Relaxed structures from a DFT study of an adlayer of CN on Si-terminated PtSi(011) (axes b < a < c)

They can include metastable forms and reference structures, such as a clean host or a free molecule. Learned potentials proposed many of the starting structures, and made any amorphous part.

A slab (C17N17Pt48Si48), relaxed in rev-vdW-DF2 with the first 48 atoms held:
130
Lattice="13.2958 0 0 -5.9615 11.8844 0 0 0 25" pbc="T T F"
Si 6.135 1.099 6
Si 12.101 1.52 6
Si 1.321 4.07 6
Si 7.286 4.491 6
Si -3.494 7.041 6
Si 2.472 7.462 6
Si 4.988 10.012 6
Si -2.342 10.433 6
Pt 3.877 0.831 6.859
Pt 8.06 2.352 6.859
Pt -0.938 3.802 6.859
Pt 3.245 5.323 6.859
Pt 7.544 6.773 6.859
Pt -1.569 8.294 6.859
Pt 2.729 9.744 6.859
Pt 6.912 11.265 6.859
Pt 10.164 0.376 7.21
Pt 1.167 1.826 7.21
Pt 5.35 3.347 7.21
Pt 9.648 4.797 7.21
Pt 0.535 6.318 7.21
Pt 4.834 7.768 7.21
Pt -4.279 9.289 7.21
Pt 0.019 10.739 7.21
Si 7.906 0.108 8.069
Si 10.422 2.658 8.069
Si 3.091 3.079 8.069
Si 5.607 5.629 8.069
Si -1.723 6.051 8.069
Si 0.793 8.601 8.069
Si 6.758 9.022 8.069
Si -4.021 11.572 8.069
Si 4.608 0.151 9.099
Si 7.124 2.701 9.099
Si -0.206 3.122 9.099
Si 2.31 5.672 9.099
Si 8.275 6.093 9.099
Si -2.505 8.643 9.099
Si 3.461 9.065 9.099
Si 5.977 11.615 9.099
Pt 0.567 0.984 9.958
Pt 4.866 2.433 9.958
Pt 9.049 3.955 9.958
Pt 0.051 5.405 9.958
Pt 4.234 6.926 9.958
Pt 8.533 8.376 9.958
Pt -0.58 9.897 9.958
Pt 3.719 11.347 9.958
Pt -2.674 6.403 10.222
Pt 1.528 7.919 10.216
Pt 5.838 9.379 10.223
Pt -3.319 10.876 10.203
Pt 6.989 0.462 10.309
Pt 2.156 3.432 10.257
Pt 6.324 4.94 10.307
Pt 11.218 2.075 10.494
Si 2.9 1.252 11.102
Si 4.074 4.642 11.222
Si 6.563 7.21 11.186
Si -0.754 7.591 11.164
Si 1.762 10.165 11.169
Si 7.645 10.717 11.213
Si 8.96 1.642 11.301
Si -1.919 4.378 11.371
Si 5.557 1.533 12.221
Si 7.948 4.003 12.172
Si 3.25 7.07 12.205
Si 9.004 7.763 12.223
Si -1.627 10.055 12.231
Si 4.375 10.477 12.167
Si 0.694 4.509 12.304
Si -0.742 1.766 12.64
Pt 9.608 5.556 12.779
Pt 0.924 6.849 12.79
Pt 5.183 8.373 12.777
Pt -3.976 10.06 12.833
Pt 1.577 2.363 12.903
Pt 5.672 3.827 12.951
Pt 0.406 11.186 12.983
Pt 10.347 0.702 13.189
Pt 3.65 0.42 13.317
Pt -1.88 7.848 13.325
Pt 2.473 9.256 13.387
Pt 3.162 4.951 13.538
Pt 6.692 10.774 13.546
Pt 7.781 1.853 13.589
Pt 7.104 6.557 13.582
Pt -1.144 4.972 13.761
N 11.748 2.948 13.937
Si 1.261 0.279 14.137
Si 0.139 8.89 14.123
Si 3.801 2.674 14.211
Si 2.531 11.494 14.333
C 10.733 2.412 14.458
C 8.454 5.388 14.591
Si 7.416 8.704 14.72
Si 5.052 6.037 14.751
C -3.105 8.155 14.907
C 3.37 8.293 14.907
C -1.782 11.419 15.061
C 2.114 5.229 15.185
C 5.674 11.097 15.242
C 6.697 1.916 15.266
N -4.157 8.514 15.316
Si 9.141 2.861 15.353
N 8.687 4.544 15.431
N 4.042 7.445 15.383
C 0.339 8.6 15.92
C 1.312 0.155 15.96
C 3.464 2.656 16.009
Si -0.479 5.091 16.02
N 1.281 5.369 16.006
N -1.463 10.752 15.968
C 2.273 11.271 16.122
N 5.074 11.325 16.221
N 6.072 1.882 16.254
C 5.452 5.225 16.344
C 6.649 8.538 16.384
C -0.6 3.43 16.793
N 0.628 8.168 16.965
N -0.777 2.324 17.111
C 9.233 2.259 17.055
N 2.98 2.748 17.067
C -1.475 6.176 17.101
N -4.648 11.748 17.089
N 1.933 11.037 17.213
N 5.893 4.733 17.303
N 6.19 8.299 17.428
N -2.366 6.737 17.599
N 9.335 2.005 18.186

A slab (C17N17Pt48Si48), relaxed in rev-vdW-DF2 with the first 48 atoms held:
130
Lattice="13.2958 0 0 -5.9615 11.8844 0 0 0 25" pbc="T T F"
Si 6.135 1.099 6
Si 12.101 1.52 6
Si 1.321 4.07 6
Si 7.286 4.491 6
Si -3.494 7.041 6
Si 2.472 7.462 6
Si 4.988 10.012 6
Si -2.342 10.433 6
Pt 3.877 0.831 6.859
Pt 8.06 2.352 6.859
Pt -0.938 3.802 6.859
Pt 3.245 5.323 6.859
Pt 7.544 6.773 6.859
Pt -1.569 8.294 6.859
Pt 2.729 9.744 6.859
Pt 6.912 11.265 6.859
Pt 10.164 0.376 7.21
Pt 1.167 1.826 7.21
Pt 5.35 3.347 7.21
Pt 9.648 4.797 7.21
Pt 0.535 6.318 7.21
Pt 4.834 7.768 7.21
Pt -4.279 9.289 7.21
Pt 0.019 10.739 7.21
Si 7.906 0.108 8.069
Si 10.422 2.658 8.069
Si 3.091 3.079 8.069
Si 5.607 5.629 8.069
Si -1.723 6.051 8.069
Si 0.793 8.601 8.069
Si 6.758 9.022 8.069
Si -4.021 11.572 8.069
Si 4.608 0.151 9.099
Si 7.124 2.701 9.099
Si -0.206 3.122 9.099
Si 2.31 5.672 9.099
Si 8.275 6.093 9.099
Si -2.505 8.643 9.099
Si 3.461 9.065 9.099
Si 5.977 11.615 9.099
Pt 0.567 0.984 9.958
Pt 4.866 2.433 9.958
Pt 9.049 3.955 9.958
Pt 0.051 5.405 9.958
Pt 4.234 6.926 9.958
Pt 8.533 8.376 9.958
Pt -0.58 9.897 9.958
Pt 3.719 11.347 9.958
Pt -2.647 6.39 10.208
Pt 1.529 7.935 10.199
Pt 5.812 9.385 10.178
Pt 6.984 0.476 10.3
Pt 2.137 3.419 10.311
Pt 6.327 4.944 10.303
Pt -3.278 10.884 10.265
Pt 11.151 1.996 10.389
Si 1.772 10.194 11.142
Si 7.76 10.595 11.1
Si 2.898 1.284 11.19
Si 4.056 4.65 11.225
Si 6.542 7.22 11.161
Si -0.746 7.585 11.171
Si 8.9 1.742 11.252
Si -1.976 4.259 11.334
Si 5.607 1.596 12.247
Si 7.978 4.208 12.226
Si 3.294 7.105 12.206
Si 9.08 7.618 12.215
Si -1.535 10.073 12.247
Si 4.443 10.676 12.239
Si -0.405 1.244 12.259
Si 0.533 4.531 12.298
Pt 5.192 8.446 12.748
Pt 9.858 5.543 12.793
Pt 0.987 6.928 12.754
Pt 1.626 2.386 13.035
Pt 5.631 3.877 12.95
Pt -3.839 9.829 12.973
Pt 0.485 11.287 13
Pt 10.629 1.09 13.133
Pt 2.548 9.386 13.337
Pt 6.789 10.75 13.307
Pt 3.703 0.4 13.357
Pt 7.903 2.065 13.518
Pt 3.05 4.963 13.532
Pt 7.006 6.469 13.505
Pt -1.645 7.82 13.496
Pt -1.59 3.777 13.763
Si 1.433 0.058 14.209
Si 3.86 2.726 14.235
Si 0.293 9.05 14.189
Si 2.68 11.73 14.183
Si 7.599 8.674 14.275
Si 4.892 6.054 14.729
C -0.207 2.991 14.949
C 1.665 5.417 14.918
Si -1.159 5.852 14.854
C 3.326 8.37 14.895
C 11.253 0.94 15.034
Si 9.616 3.277 15
C 7.968 5.533 14.952
C 5.972 10.21 15.105
C -1.411 11.653 15.085
C -2.464 8.493 15.196
C 7.006 2.167 15.307
N 0.833 2.541 15.281
N 0.605 5.688 15.369
N 3.922 7.46 15.353
N 8.668 4.745 15.465
C 0.509 8.75 15.983
N -0.764 11.272 15.984
C 2.735 11.468 15.982
C -4.572 11.797 16.02
N 11.676 0.911 16.123
C 3.718 2.669 16.05
C 7.839 8.325 16.056
N 5.404 9.851 16.064
N -2.796 8.987 16.202
N 6.498 2.222 16.358
C 5.35 5.37 16.361
C -1.926 5.836 16.515
C 9.72 2.682 16.729
N 0.741 8.321 17.042
N 7.82 7.86 17.127
N 2.635 11.21 17.115
N 3.385 2.687 17.168
N -4.596 11.583 17.167
N 5.744 5.048 17.41
N -2.449 5.741 17.552
N 9.702 2.498 17.879

A slab (C18N18Pt48Si48), relaxed in rev-vdW-DF2 with the first 48 atoms held:
132
Lattice="13.2958 0 0 -5.9615 11.8844 0 0 0 25" pbc="T T F"
Si 6.135 1.099 6
Si 12.101 1.52 6
Si 1.321 4.07 6
Si 7.286 4.491 6
Si -3.494 7.041 6
Si 2.472 7.462 6
Si 4.988 10.012 6
Si -2.342 10.433 6
Pt 3.877 0.831 6.859
Pt 8.06 2.352 6.859
Pt -0.938 3.802 6.859
Pt 3.245 5.323 6.859
Pt 7.544 6.773 6.859
Pt -1.569 8.294 6.859
Pt 2.729 9.744 6.859
Pt 6.912 11.265 6.859
Pt 10.164 0.376 7.21
Pt 1.167 1.826 7.21
Pt 5.35 3.347 7.21
Pt 9.648 4.797 7.21
Pt 0.535 6.318 7.21
Pt 4.834 7.768 7.21
Pt -4.279 9.289 7.21
Pt 0.019 10.739 7.21
Si 7.906 0.108 8.069
Si 10.422 2.658 8.069
Si 3.091 3.079 8.069
Si 5.607 5.629 8.069
Si -1.723 6.051 8.069
Si 0.793 8.601 8.069
Si 6.758 9.022 8.069
Si -4.021 11.572 8.069
Si 4.608 0.151 9.099
Si 7.124 2.701 9.099
Si -0.206 3.122 9.099
Si 2.31 5.672 9.099
Si 8.275 6.093 9.099
Si -2.505 8.643 9.099
Si 3.461 9.065 9.099
Si 5.977 11.615 9.099
Pt 0.567 0.984 9.958
Pt 4.866 2.433 9.958
Pt 9.049 3.955 9.958
Pt 0.051 5.405 9.958
Pt 4.234 6.926 9.958
Pt 8.533 8.376 9.958
Pt -0.58 9.897 9.958
Pt 3.719 11.347 9.958
Pt -2.664 6.391 10.239
Pt 1.523 7.936 10.199
Pt 6.962 0.478 10.288
Pt 11.172 1.97 10.287
Pt 2.139 3.422 10.324
Pt 6.324 4.934 10.335
Pt 5.824 9.351 10.274
Pt -3.288 10.889 10.27
Si 8.931 1.697 11.146
Si 1.775 10.193 11.115
Si 7.747 10.606 11.148
Si 2.874 1.308 11.171
Si -1.946 4.241 11.23
Si 4.056 4.653 11.245
Si 6.609 7.2 11.21
Si -0.76 7.607 11.16
Si 5.476 1.637 12.221
Si 0.67 4.574 12.194
Si 3.314 7.214 12.174
Si 9.222 7.558 12.238
Si -1.605 10.034 12.244
Si 4.491 10.617 12.237
Si -0.405 1.304 12.261
Si 8.115 4.138 12.322
Pt 0.999 7.01 12.785
Pt 10.037 5.435 12.904
Pt 0.441 11.175 12.938
Pt 5.735 4.058 13
Pt 5.299 8.368 13.016
Pt -3.955 9.844 12.959
Pt 10.53 1.04 13.066
Pt 3.692 0.298 13.189
Pt 7.71 1.811 13.208
Pt 1.604 2.438 13.164
Pt 2.596 9.394 13.3
Pt 6.75 10.951 13.382
Pt -1.189 3.543 13.489
Pt 2.936 5.097 13.502
Pt 7.331 6.439 13.485
Pt -1.696 7.829 13.472
Si 2.724 11.67 14.133
Si 1.483 0.19 14.192
Si 7.517 8.773 14.232
Si 0.284 9.059 14.155
Si 4.966 6.208 14.273
C 10.477 2.456 14.636
Si -1.24 5.716 14.644
C 1.376 5.92 14.585
C 5.179 3.269 14.716
C -1.421 11.79 14.986
C 7.382 2.184 15.145
Si 2.753 3.306 15.139
C 3.273 8.691 15.078
C -0.346 2.921 15.228
C 7.946 5.642 15.195
C 5.989 11.267 15.23
N 0.433 5.722 15.323
C -2.56 8.149 15.26
N 4.427 2.746 15.476
N 10.029 2.686 15.718
C 1.604 0.075 16.01
C 0.368 8.902 15.974
N -0.792 11.612 15.958
C 2.653 11.592 15.956
N 8.226 4.998 16.136
C 5.132 5.931 16.081
N 3.709 8.23 16.062
C 7.414 8.677 16.051
N 7.593 2.588 16.229
N -0.082 2.515 16.293
C -2.081 5.37 16.291
N -3.034 8.239 16.325
N 5.562 11.529 16.285
C 2.29 3.796 16.832
Si 9.033 3.583 16.854
N 10.519 4.775 17.01
N 0.41 8.595 17.097
N 2.484 11.552 17.108
N 5.325 5.525 17.157
N 7.182 8.498 17.18
N -4.145 11.835 17.15
N 2.142 4.237 17.9
C 8.925 3.159 18.605
N 8.858 2.899 19.735

A slab (C18N18Pt48Si48), relaxed in rev-vdW-DF2 with the first 48 atoms held:
132
Lattice="13.2958 0 0 -5.9615 11.8844 0 0 0 25" pbc="T T F"
Si 6.135 1.099 6
Si 12.101 1.52 6
Si 1.321 4.07 6
Si 7.286 4.491 6
Si -3.494 7.041 6
Si 2.472 7.462 6
Si 4.988 10.012 6
Si -2.342 10.433 6
Pt 3.877 0.831 6.859
Pt 8.06 2.352 6.859
Pt -0.938 3.802 6.859
Pt 3.245 5.323 6.859
Pt 7.544 6.773 6.859
Pt -1.569 8.294 6.859
Pt 2.729 9.744 6.859
Pt 6.912 11.265 6.859
Pt 10.164 0.376 7.21
Pt 1.167 1.826 7.21
Pt 5.35 3.347 7.21
Pt 9.648 4.797 7.21
Pt 0.535 6.318 7.21
Pt 4.834 7.768 7.21
Pt -4.279 9.289 7.21
Pt 0.019 10.739 7.21
Si 7.906 0.108 8.069
Si 10.422 2.658 8.069
Si 3.091 3.079 8.069
Si 5.607 5.629 8.069
Si -1.723 6.051 8.069
Si 0.793 8.601 8.069
Si 6.758 9.022 8.069
Si -4.021 11.572 8.069
Si 4.608 0.151 9.099
Si 7.124 2.701 9.099
Si -0.206 3.122 9.099
Si 2.31 5.672 9.099
Si 8.275 6.093 9.099
Si -2.505 8.643 9.099
Si 3.461 9.065 9.099
Si 5.977 11.615 9.099
Pt 0.567 0.984 9.958
Pt 4.866 2.433 9.958
Pt 9.049 3.955 9.958
Pt 0.051 5.405 9.958
Pt 4.234 6.926 9.958
Pt 8.533 8.376 9.958
Pt -0.58 9.897 9.958
Pt 3.719 11.347 9.958
Pt -2.662 6.398 10.224
Pt 1.525 7.915 10.202
Pt 5.815 9.357 10.241
Pt 6.968 0.489 10.284
Pt 11.169 1.98 10.268
Pt 2.141 3.424 10.319
Pt 6.327 4.912 10.322
Pt -3.288 10.874 10.273
Si -0.759 7.611 11.136
Si 1.769 10.193 11.098
Si 7.733 10.608 11.126
Si 2.807 1.303 11.213
Si 8.94 1.691 11.165
Si -1.9 4.236 11.151
Si 4.054 4.668 11.183
Si 6.599 7.194 11.171
Si 0.771 4.546 12.191
Si 3.227 7.231 12.189
Si 9.218 7.482 12.216
Si -1.637 10.036 12.217
Si 4.424 10.619 12.244
Si 5.402 1.656 12.252
Si 8.104 4.126 12.292
Si -0.263 1.293 12.363
Pt 10.078 5.365 12.833
Pt 0.873 7.025 12.817
Pt 5.253 8.393 12.931
Pt -3.961 9.773 12.919
Pt 0.355 11.231 12.882
Pt 10.533 1.037 13.015
Pt 5.716 4.027 13.005
Pt 7.67 1.845 13.216
Pt 3.585 0.349 13.254
Pt -1.09 3.425 13.275
Pt 2.951 5.103 13.329
Pt 2.505 9.402 13.312
Pt 7.324 6.397 13.434
Pt -1.758 7.789 13.438
Pt 6.717 10.883 13.361
Si 4.948 6.287 14.146
Si 0.182 9.12 14.088
Si 2.702 11.702 14.093
Si 7.444 8.705 14.182
Pt 1.51 2.091 14.312
Si -0.984 5.652 14.428
Si -4.531 11.647 14.414
C 10.697 2.547 14.593
C 4.931 3.507 14.695
C 1.737 5.295 14.929
C 4.215 0.191 15.144
C 7.455 2.262 15.146
C 2.895 8.639 15.148
C 7.937 5.666 15.169
C -2.681 8.03 15.207
C 5.925 11.279 15.181
N 0.653 5.617 15.296
N 10.165 2.766 15.635
C 0.26 2.65 15.72
N 4.39 3.15 15.679
C 0.022 9.369 15.893
C 2.623 11.63 15.92
C 5.017 6.137 15.974
C 7.272 8.622 15.998
N 8.282 5.082 16.128
C -1.912 5.406 16.063
N 4.123 0.634 16.246
Si 3.072 2.097 16.181
N 7.73 2.672 16.213
N -3.206 8.123 16.247
N 3.049 8.089 16.168
C -4.483 11.289 16.219
N 5.51 11.606 16.223
N -0.361 2.885 16.683
Si 9.188 3.691 16.774
N 10.646 4.896 16.805
N -0.195 9.594 17.017
N 5.178 5.806 17.08
N 6.969 8.476 17.114
N 2.41 11.608 17.066
N -4.401 11.226 17.38
N 2.646 2.546 17.757
C 9.168 3.278 18.533
C 2.271 2.899 18.83
N 9.138 3.026 19.667

A slab (C18N18Pt48Si48), relaxed in rev-vdW-DF2 with the first 48 atoms held:
132
Lattice="13.2958 0 0 -5.9615 11.8844 0 0 0 25" pbc="T T F"
Si 6.135 1.099 6
Si 12.101 1.52 6
Si 1.321 4.07 6
Si 7.286 4.491 6
Si -3.494 7.041 6
Si 2.472 7.462 6
Si 4.988 10.012 6
Si -2.342 10.433 6
Pt 3.877 0.831 6.859
Pt 8.06 2.352 6.859
Pt -0.938 3.802 6.859
Pt 3.245 5.323 6.859
Pt 7.544 6.773 6.859
Pt -1.569 8.294 6.859
Pt 2.729 9.744 6.859
Pt 6.912 11.265 6.859
Pt 10.164 0.376 7.21
Pt 1.167 1.826 7.21
Pt 5.35 3.347 7.21
Pt 9.648 4.797 7.21
Pt 0.535 6.318 7.21
Pt 4.834 7.768 7.21
Pt -4.279 9.289 7.21
Pt 0.019 10.739 7.21
Si 7.906 0.108 8.069
Si 10.422 2.658 8.069
Si 3.091 3.079 8.069
Si 5.607 5.629 8.069
Si -1.723 6.051 8.069
Si 0.793 8.601 8.069
Si 6.758 9.022 8.069
Si -4.021 11.572 8.069
Si 4.608 0.151 9.099
Si 7.124 2.701 9.099
Si -0.206 3.122 9.099
Si 2.31 5.672 9.099
Si 8.275 6.093 9.099
Si -2.505 8.643 9.099
Si 3.461 9.065 9.099
Si 5.977 11.615 9.099
Pt 0.567 0.984 9.958
Pt 4.866 2.433 9.958
Pt 9.049 3.955 9.958
Pt 0.051 5.405 9.958
Pt 4.234 6.926 9.958
Pt 8.533 8.376 9.958
Pt -0.58 9.897 9.958
Pt 3.719 11.347 9.958
Pt 6.339 4.955 10.223
Pt 1.512 7.922 10.197
Pt 6.967 0.495 10.281
Pt 11.129 1.96 10.312
Pt 2.139 3.416 10.301
Pt -2.674 6.36 10.301
Pt 5.822 9.374 10.257
Pt -3.252 10.888 10.267
Si 6.599 7.22 11.13
Si -0.757 7.611 11.137
Si 1.748 10.213 11.104
Si 7.799 10.582 11.072
Si 2.927 1.286 11.217
Si 8.871 1.725 11.228
Si -1.935 4.227 11.244
Si 4.067 4.61 11.223
Si -0.503 1.174 12.247
Si 8.02 4.152 12.214
Si 0.673 4.603 12.212
Si 3.19 7.071 12.184
Si 9.279 7.542 12.234
Si 4.401 10.563 12.223
Si -1.582 10.18 12.263
Si 5.497 1.738 12.373
Pt 0.919 7.009 12.788
Pt 5.114 8.233 12.842
Pt 5.736 4.099 12.891
Pt 0.401 11.355 12.95
Pt 10.54 1.034 13.023
Pt 1.416 2.345 12.962
Pt -3.85 9.878 12.986
Pt 9.915 5.305 13.075
Pt 6.718 10.631 13.177
Pt 2.493 9.386 13.271
Pt 7.296 6.557 13.381
Pt -1.707 7.829 13.418
Pt 3.635 0.622 13.497
Pt 7.83 1.998 13.492
Pt -1.147 3.676 13.463
Pt 2.966 4.837 13.497
Si 1.282 0.109 14.125
Si 0.213 9.168 14.14
Si 4.917 6.158 14.153
Si 2.692 11.674 14.187
Si 7.757 8.703 14.419
Si -1.156 5.774 14.726
Si 3.36 2.754 14.823
Si 9.189 3.591 14.809
C 11.271 0.865 14.872
C 1.655 5.488 14.894
C 2.821 8.436 15.023
C 5.982 9.857 14.96
C 7.634 5.609 15.087
C -2.497 8.518 15.127
N 0.588 5.819 15.285
C 4.17 0.089 15.357
C 7.211 1.65 15.362
C -0.712 3.367 15.401
N 4.781 3.203 15.701
N 8.009 4.661 15.679
N 11.737 0.703 15.93
N 2.866 7.697 15.927
N 5.423 9.487 15.927
C -4.862 11.705 15.911
C 5.087 6.318 15.964
C 0.216 9.183 15.962
C 2.962 11.323 15.95
N -2.805 9.093 16.098
C 8.003 8.306 16.184
C 2.352 2.526 16.334
C -2.09 5.851 16.294
C 9.844 2.9 16.367
N 6.935 1.406 16.471
N -0.489 3.455 16.546
N -1.487 11.716 16.454
C 5.447 3.498 16.651
N -4.938 11.272 16.992
N 5.348 6.36 17.101
N 0.247 9.094 17.124
N 3.095 10.968 17.053
N -2.81 5.899 17.209
N 7.981 7.864 17.264
N 1.923 2.433 17.413
N 9.953 2.542 17.471

A slab (C19N19Pt48Si48), relaxed in rev-vdW-DF2 with the first 48 atoms held:
134
Lattice="13.2958 0 0 -5.9615 11.8844 0 0 0 25" pbc="T T F"
Si 6.135 1.099 6
Si 12.101 1.52 6
Si 1.321 4.07 6
Si 7.286 4.491 6
Si -3.494 7.041 6
Si 2.472 7.462 6
Si 4.988 10.012 6
Si -2.342 10.433 6
Pt 3.877 0.831 6.859
Pt 8.06 2.352 6.859
Pt -0.938 3.802 6.859
Pt 3.245 5.323 6.859
Pt 7.544 6.773 6.859
Pt -1.569 8.294 6.859
Pt 2.729 9.744 6.859
Pt 6.912 11.265 6.859
Pt 10.164 0.376 7.21
Pt 1.167 1.826 7.21
Pt 5.35 3.347 7.21
Pt 9.648 4.797 7.21
Pt 0.535 6.318 7.21
Pt 4.834 7.768 7.21
Pt -4.279 9.289 7.21
Pt 0.019 10.739 7.21
Si 7.906 0.108 8.069
Si 10.422 2.658 8.069
Si 3.091 3.079 8.069
Si 5.607 5.629 8.069
Si -1.723 6.051 8.069
Si 0.793 8.601 8.069
Si 6.758 9.022 8.069
Si -4.021 11.572 8.069
Si 4.608 0.151 9.099
Si 7.124 2.701 9.099
Si -0.206 3.122 9.099
Si 2.31 5.672 9.099
Si 8.275 6.093 9.099
Si -2.505 8.643 9.099
Si 3.461 9.065 9.099
Si 5.977 11.615 9.099
Pt 0.567 0.984 9.958
Pt 4.866 2.433 9.958
Pt 9.049 3.955 9.958
Pt 0.051 5.405 9.958
Pt 4.234 6.926 9.958
Pt 8.533 8.376 9.958
Pt -0.58 9.897 9.958
Pt 3.719 11.347 9.958
Pt 11.179 1.977 10.216
Pt 1.553 7.895 10.242
Pt -3.282 10.872 10.219
Pt 2.188 3.478 10.331
Pt -2.676 6.396 10.333
Pt 5.805 9.371 10.291
Pt 6.963 0.446 10.418
Pt 6.282 4.909 10.385
Si 2.911 1.293 11.082
Si 8.92 1.699 11.136
Si -1.973 4.255 11.102
Si 6.532 7.219 11.08
Si -0.686 7.601 11.078
Si 7.778 10.583 11.131
Si 1.789 10.181 11.164
Si 4.081 4.643 11.442
Si -0.337 1.205 12.227
Si 8.068 4.263 12.236
Si 0.845 4.532 12.205
Si 3.292 7.222 12.245
Si 9.249 7.603 12.174
Si 4.448 10.522 12.213
Si 5.552 1.672 12.287
Si -1.492 10.137 12.26
Pt 10.533 0.919 12.776
Pt 0.949 6.854 12.922
Pt 1.668 2.371 12.979
Pt 5.283 8.402 13.036
Pt -3.854 9.875 12.961
Pt 3.711 0.349 13.064
Pt -1.176 3.356 13.07
Pt 7.377 6.451 13.115
Pt -1.718 7.878 13.173
Pt 0.497 11.434 13.246
Pt 7.916 2.123 13.307
Pt 5.645 3.81 13.256
Pt 10.109 5.401 13.304
Pt 6.78 10.922 13.35
Pt 2.53 9.429 13.386
Pt 3.383 5.395 13.775
Si -0.802 5.558 14.041
Si 1.504 0.172 14.09
Si 7.585 8.749 14.102
Si 0.249 8.972 14.144
Si 2.816 11.823 14.122
Si 9.543 3.406 14.673
C 2.01 3.219 14.783
C -3.102 6.68 14.875
Si 4.795 6.989 14.921
C 11.163 2.51 15.055
C 6.028 10.934 15.218
C 0.089 11.687 15.169
N -1.039 2.127 15.298
N 7.337 5.344 15.328
C 6.357 5.999 15.255
C 2.422 6.193 15.336
C 2.65 9.35 15.405
N -2.909 7.663 15.5
Si 5.241 3.274 15.601
C -0.687 5.306 15.839
C 1.423 0.228 15.916
C 9.101 0.34 15.87
N 2.008 3.445 15.934
C 7.785 8.583 15.908
C -0.225 8.873 15.901
N 1.833 6.643 16.242
N 4.164 1.954 16.335
N 5.612 10.86 16.306
N -0.046 11.719 16.326
C 9.397 4.018 16.401
N 6.641 2.742 16.471
C 4.736 7.708 16.593
N 2.561 9.552 16.553
C 4.611 4.478 16.845
N 9.37 0.905 16.856
N -0.709 4.988 16.961
N -0.647 8.712 16.975
N 1.465 0.212 17.08
N 7.952 8.468 17.056
C 3.973 1.276 17.262
C 7.175 2.42 17.489
N 9.477 4.462 17.476
N 4.94 8.068 17.682
N 4.284 5.078 17.789
C 3.852 0.547 18.407
N -2.112 11.863 19.428

A slab (C19N19Pt48Si48), relaxed in rev-vdW-DF2 with the first 48 atoms held:
134
Lattice="13.2958 0 0 -5.9615 11.8844 0 0 0 25" pbc="T T F"
Si 6.135 1.099 6
Si 12.101 1.52 6
Si 1.321 4.07 6
Si 7.286 4.491 6
Si -3.494 7.041 6
Si 2.472 7.462 6
Si 4.988 10.012 6
Si -2.342 10.433 6
Pt 3.877 0.831 6.859
Pt 8.06 2.352 6.859
Pt -0.938 3.802 6.859
Pt 3.245 5.323 6.859
Pt 7.544 6.773 6.859
Pt -1.569 8.294 6.859
Pt 2.729 9.744 6.859
Pt 6.912 11.265 6.859
Pt 10.164 0.376 7.21
Pt 1.167 1.826 7.21
Pt 5.35 3.347 7.21
Pt 9.648 4.797 7.21
Pt 0.535 6.318 7.21
Pt 4.834 7.768 7.21
Pt -4.279 9.289 7.21
Pt 0.019 10.739 7.21
Si 7.906 0.108 8.069
Si 10.422 2.658 8.069
Si 3.091 3.079 8.069
Si 5.607 5.629 8.069
Si -1.723 6.051 8.069
Si 0.793 8.601 8.069
Si 6.758 9.022 8.069
Si -4.021 11.572 8.069
Si 4.608 0.151 9.099
Si 7.124 2.701 9.099
Si -0.206 3.122 9.099
Si 2.31 5.672 9.099
Si 8.275 6.093 9.099
Si -2.505 8.643 9.099
Si 3.461 9.065 9.099
Si 5.977 11.615 9.099
Pt 0.567 0.984 9.958
Pt 4.866 2.433 9.958
Pt 9.049 3.955 9.958
Pt 0.051 5.405 9.958
Pt 4.234 6.926 9.958
Pt 8.533 8.376 9.958
Pt -0.58 9.897 9.958
Pt 3.719 11.347 9.958
Pt 11.179 1.977 10.216
Pt 1.554 7.895 10.246
Pt -3.282 10.872 10.22
Pt 2.188 3.48 10.333
Pt -2.674 6.396 10.334
Pt 5.805 9.374 10.286
Pt 6.964 0.446 10.416
Pt 6.281 4.909 10.383
Si 2.909 1.294 11.083
Si 8.92 1.698 11.136
Si -1.972 4.254 11.1
Si 6.532 7.22 11.074
Si -0.683 7.598 11.081
Si 7.778 10.584 11.131
Si 1.79 10.181 11.168
Si 4.082 4.645 11.441
Si -0.336 1.204 12.228
Si 8.069 4.259 12.235
Si 0.843 4.537 12.206
Si 3.29 7.226 12.249
Si 9.252 7.604 12.172
Si 4.444 10.52 12.215
Si 5.549 1.676 12.286
Si -1.493 10.138 12.259
Pt 10.532 0.918 12.776
Pt 0.946 6.859 12.934
Pt 1.668 2.376 12.984
Pt 5.29 8.399 13.022
Pt -3.853 9.875 12.964
Pt 3.71 0.352 13.064
Pt -1.176 3.356 13.069
Pt 7.378 6.447 13.108
Pt -1.721 7.876 13.173
Pt 0.494 11.436 13.242
Pt 7.912 2.123 13.306
Pt 5.64 3.812 13.262
Pt 10.107 5.399 13.303
Pt 2.527 9.433 13.396
Pt 6.78 10.92 13.351
Pt 3.381 5.396 13.782
Si -0.809 5.558 14.044
Si 1.504 0.173 14.09
Si 7.589 8.747 14.1
Si 0.241 8.981 14.15
Si 2.815 11.825 14.124
Si 9.541 3.404 14.676
C 2.001 3.22 14.791
C -3.114 6.677 14.874
Si 4.83 6.971 14.891
C 11.163 2.505 15.05
C 6.38 5.977 15.246
C 6.019 10.925 15.216
C 0.076 11.705 15.161
N -1.041 2.12 15.296
N 7.363 5.329 15.328
C 2.372 6.197 15.308
C 2.599 9.378 15.419
N -2.948 7.654 15.515
Si 5.232 3.284 15.61
C -0.703 5.299 15.842
C 1.421 0.223 15.917
C 9.1 0.351 15.87
N 1.999 3.451 15.942
C 7.76 8.567 15.909
C -0.268 8.896 15.898
N 1.77 6.662 16.198
N 4.152 1.971 16.349
N 5.591 10.836 16.298
N -0.063 11.743 16.318
C 9.403 4.005 16.409
N 4.71 7.691 16.426
N 6.63 2.754 16.486
N 2.484 9.593 16.562
C 4.606 4.5 16.848
N 9.369 0.916 16.857
N -0.734 4.973 16.961
N -0.714 8.754 16.965
N 1.46 0.199 17.081
N 7.865 8.425 17.061
C 3.962 1.286 17.272
C 7.162 2.426 17.502
N 9.479 4.441 17.487
C 4.818 8.095 17.544
N 4.294 5.122 17.782
C 3.845 0.554 18.415
N -2.117 11.869 19.434
